Relaxed structures: I-42d MgGeP2(101) on P63/mmc BN(0001)

2 cells of MgGeP2(101) on 13 of BN(0001), with [1-1-1] along [5-4-10]; the film is strained by +4.6% and −2.6% in the plane and −0.5% along its normal. The learned potential PET-MAD placed the film on the substrate, for up to three pairs of terminations. DFT then relaxed up to 6 Å on each side of the interface, with the rest of the substrate held and the rest of the film rigid, and the same atoms of each slab alone.

The interface (78 B, 16 Ge, 16 Mg, 78 N and 32 P atoms), relaxed in r2SCAN+rVV10:
220
Lattice="-1.2511 6.5011 0 -10.0092 -4.3341 0 0 0 51.84" pbc="T T F"
N -8.742 -3.612 6.804
B -9.992 -2.889 6.804
B -7.49 -2.889 6.804
N -9.993 -1.444 6.804
N -7.49 -1.444 6.804
N -4.988 -1.444 6.804
B -8.741 -0.722 6.804
B -6.239 -0.722 6.804
B -3.737 -0.722 6.804
N -8.742 0.723 6.804
N -6.239 0.723 6.804
N -3.737 0.723 6.804
N -1.235 0.723 6.804
B -9.992 1.445 6.804
B -7.49 1.445 6.804
B -4.988 1.445 6.804
B -2.486 1.445 6.804
N -7.49 2.89 6.804
N -4.988 2.89 6.804
N -2.486 2.89 6.804
B -6.239 3.612 6.804
B -3.737 3.612 6.804
B -1.234 3.612 6.804
N -3.737 5.057 6.804
N -1.235 5.057 6.804
B -2.486 5.779 6.804
B -8.768 -3.621 10.127
N -10.019 -2.899 10.127
N -7.517 -2.899 10.127
B -10.019 -1.454 10.127
B -7.516 -1.454 10.127
B -5.014 -1.454 10.127
N -8.768 -0.732 10.127
N -6.266 -0.732 10.127
N -3.763 -0.732 10.127
B -8.768 0.713 10.127
B -6.265 0.713 10.127
B -3.763 0.713 10.127
B -1.261 0.713 10.127
N -10.019 1.436 10.127
N -7.517 1.436 10.127
N -5.014 1.436 10.127
N -2.512 1.436 10.127
B -7.516 2.88 10.127
B -5.014 2.88 10.127
B -2.512 2.88 10.127
N -6.266 3.603 10.127
N -3.763 3.603 10.127
N -1.261 3.603 10.127
B -3.763 5.047 10.127
B -1.261 5.047 10.127
N -2.512 5.77 10.127
N -8.758 -3.612 13.496
B -10.009 -2.889 13.496
B -7.507 -2.889 13.496
N -10.009 -1.445 13.496
N -7.507 -1.445 13.496
N -5.005 -1.445 13.496
B -8.758 -0.722 13.496
B -6.256 -0.722 13.496
B -3.753 -0.722 13.496
N -8.758 0.722 13.496
N -6.256 0.722 13.496
N -3.753 0.722 13.496
N -1.251 0.722 13.496
B -10.009 1.445 13.496
B -7.507 1.445 13.496
B -5.005 1.445 13.496
B -2.502 1.445 13.496
N -7.507 2.889 13.496
N -5.005 2.889 13.496
N -2.502 2.889 13.496
B -6.256 3.612 13.496
B -3.753 3.612 13.496
B -1.251 3.612 13.496
N -3.753 5.056 13.496
N -1.251 5.056 13.496
B -2.502 5.779 13.496
B -8.758 -3.612 16.731
N -10.009 -2.889 16.731
N -7.507 -2.889 16.731
B -10.009 -1.445 16.731
B -7.507 -1.445 16.731
B -5.005 -1.445 16.731
N -8.758 -0.722 16.731
N -6.256 -0.722 16.731
N -3.753 -0.722 16.731
B -8.758 0.722 16.731
B -6.256 0.722 16.731
B -3.753 0.722 16.731
B -1.251 0.722 16.731
N -10.009 1.445 16.731
N -7.507 1.445 16.731
N -5.005 1.445 16.731
N -2.502 1.445 16.731
B -7.507 2.889 16.731
B -5.005 2.889 16.731
B -2.502 2.889 16.731
N -6.256 3.612 16.731
N -3.753 3.612 16.731
N -1.251 3.612 16.731
B -3.753 5.056 16.731
B -1.251 5.056 16.731
N -2.502 5.779 16.731
N -8.732 -3.608 20.071
B -9.983 -2.886 20.07
B -7.481 -2.886 20.071
N -9.984 -1.442 20.07
N -7.48 -1.441 20.072
N -4.979 -1.441 20.069
B -8.732 -0.72 20.072
B -6.23 -0.719 20.067
B -3.728 -0.719 20.064
N -8.732 0.725 20.071
N -6.23 0.726 20.069
N -3.728 0.725 20.063
N -1.225 0.726 20.068
B -9.983 1.448 20.071
B -7.481 1.449 20.069
B -4.979 1.448 20.064
B -2.477 1.448 20.063
N -7.482 2.893 20.067
N -4.979 2.893 20.06
N -2.476 2.893 20.061
B -6.23 3.615 20.066
B -3.728 3.615 20.064
B -1.225 3.615 20.067
N -3.727 5.061 20.064
N -1.225 5.06 20.073
B -2.476 5.783 20.064
B -4.965 2.898 23.333
B -2.468 2.896 23.331
N -3.714 3.622 23.257
B -8.72 -3.603 23.396
N -9.975 -2.886 23.387
N -7.468 -2.883 23.373
B -9.971 -1.441 23.384
B -7.477 -1.443 23.425
B -4.961 -1.445 23.422
N -8.722 -0.715 23.364
N -3.714 -0.717 23.402
B -8.718 0.728 23.377
B -6.216 0.737 23.414
B -3.714 0.73 23.386
B -1.216 0.74 23.447
N -9.97 1.451 23.403
N -7.468 1.45 23.364
N -4.965 1.45 23.36
N -2.464 1.452 23.351
B -7.467 2.897 23.378
N -6.217 3.62 23.351
N -1.214 3.618 23.383
B -3.724 5.052 23.392
B -1.202 5.056 23.435
N -6.218 -0.716 23.524
N -2.465 5.779 23.566
Mg -2.534 5.49 26.208
Mg -6.383 -0.477 26.465
P -3.733 3.275 26.515
P -8.412 -1.997 26.569
P -6.794 2.077 26.573
Ge -2.481 1.301 26.989
Ge -8.885 2.489 27.252
P -10.448 0.87 27.646
P -4.27 -0.216 27.751
Ge -9.527 -1.174 28.409
Ge -4.75 4.2 28.385
P -6.614 2.73 28.684
P -1.247 1.74 28.963
Mg -5.844 0.504 29.638
Mg -1.599 6.047 29.727
P -7.985 -0.874 30.178
P -3.491 4.492 30.32
Mg -8.103 3.407 30.812
Mg -2.495 2.34 30.995
P -4.368 0.768 31.652
P -9.998 1.852 31.652
Ge -3.416 -1.279 32.158
Ge -9.046 -0.196 32.158
P -0.738 2.604 32.758
P -6.368 3.688 32.758
Ge -10.029 -3.846 33.408
Ge -5.65 1.572 33.408
P -7.472 0.126 33.871
P -3.093 5.543 33.871
Mg -6.617 -2.112 34.671
Mg -2.238 3.306 34.671
P -8.643 -3.602 35.272
P -4.264 1.815 35.272
Mg -3.183 -0.356 35.937
Mg -8.813 0.728 35.937
P -5.08 -1.943 36.679
P -0.701 3.474 36.679
Ge -9.757 -2.907 37.185
Ge -5.378 2.511 37.185
P -1.45 -0.107 37.785
P -7.08 0.976 37.785
Ge -6.361 -1.14 38.435
Ge -1.982 4.278 38.435
P -8.184 -2.586 38.897
P -3.805 2.832 38.897
Mg -2.949 0.595 39.697
Mg -8.579 1.678 39.697
P -4.956 -0.941 40.33
P -10.648 0.27 40.361
Mg -9.452 -1.916 40.966
Mg -5.072 3.421 40.998
P -7.022 1.807 41.541
P -1.49 1.059 41.764
Ge -6.104 -0.17 42.205
Ge -1.732 5.508 42.253
P -3.455 4.014 42.906
P -7.66 -1.848 43.029
Ge -8.137 2.397 43.445
Ge -2.571 1.951 43.73
Mg -9.934 -1.2 44.035
P -4.798 0.709 44.116
P -10.212 1.327 44.058
Mg -5.454 4.542 44.369
P -6.306 2.126 45.048

The strained slab of I-42d MgGeP2(101) alone (16 Ge, 16 Mg and 32 P atoms), relaxed in r2SCAN+rVV10:
64
Lattice="-1.2511 6.5011 0 -10.0092 -4.3341 0 0 0 33.6" pbc="T T F"
P -6.112 2.39 7.053
Mg -6.296 -0.12 7.767
P -8.035 -1.984 7.944
Mg -2.44 5.17 7.931
P -4.166 2.936 8.089
Ge -2.647 0.981 8.48
Ge -8.009 2.682 8.633
P -9.995 0.954 8.961
P -4.409 -0.351 9.38
Ge -9.357 -1.203 9.714
Ge -5.028 4.032 10.072
P -1.217 1.764 10.256
P -6.849 2.728 10.638
Mg -1.409 6.053 11.047
Mg -5.951 0.446 11.23
P -8.047 -0.922 11.685
P -3.468 4.483 11.762
Mg -2.43 2.295 12.403
Mg -6.955 -2.991 12.543
P -4.369 0.757 13.161
P -9.999 1.84 13.161
Ge -3.416 -1.291 13.667
Ge -9.046 -0.207 13.667
P -0.739 2.592 14.267
P -6.369 3.676 14.267
Ge -10.03 -3.858 14.917
Ge -5.651 1.56 14.917
P -7.473 0.114 15.38
P -3.094 5.531 15.38
Mg -6.617 -2.123 16.18
Mg -2.239 3.294 16.18
P -8.644 -3.614 16.781
P -4.265 1.803 16.781
Mg -3.183 -0.367 17.446
Mg -8.814 0.716 17.446
P -5.081 -1.955 18.188
P -0.702 3.463 18.188
Ge -9.758 -2.919 18.694
Ge -5.379 2.499 18.694
P -1.451 -0.119 19.294
P -7.081 0.964 19.294
Ge -6.362 -1.151 19.944
Ge -1.983 4.266 19.944
P -8.185 -2.598 20.407
P -3.806 2.82 20.407
Mg -2.95 0.583 21.206
Mg -8.58 1.667 21.206
P -4.957 -0.953 21.839
P -10.649 0.258 21.87
Mg -9.453 -1.928 22.475
Mg -5.073 3.409 22.507
P -7.023 1.795 23.05
P -1.491 1.047 23.273
Ge -6.105 -0.182 23.714
Ge -1.733 5.496 23.762
P -3.456 4.003 24.415
P -7.661 -1.86 24.538
Ge -8.138 2.385 24.954
Ge -2.571 1.939 25.239
Mg -9.934 -1.212 25.544
P -4.799 0.697 25.625
P -10.213 1.315 25.567
Mg -5.455 4.53 25.878
P -6.307 2.114 26.557
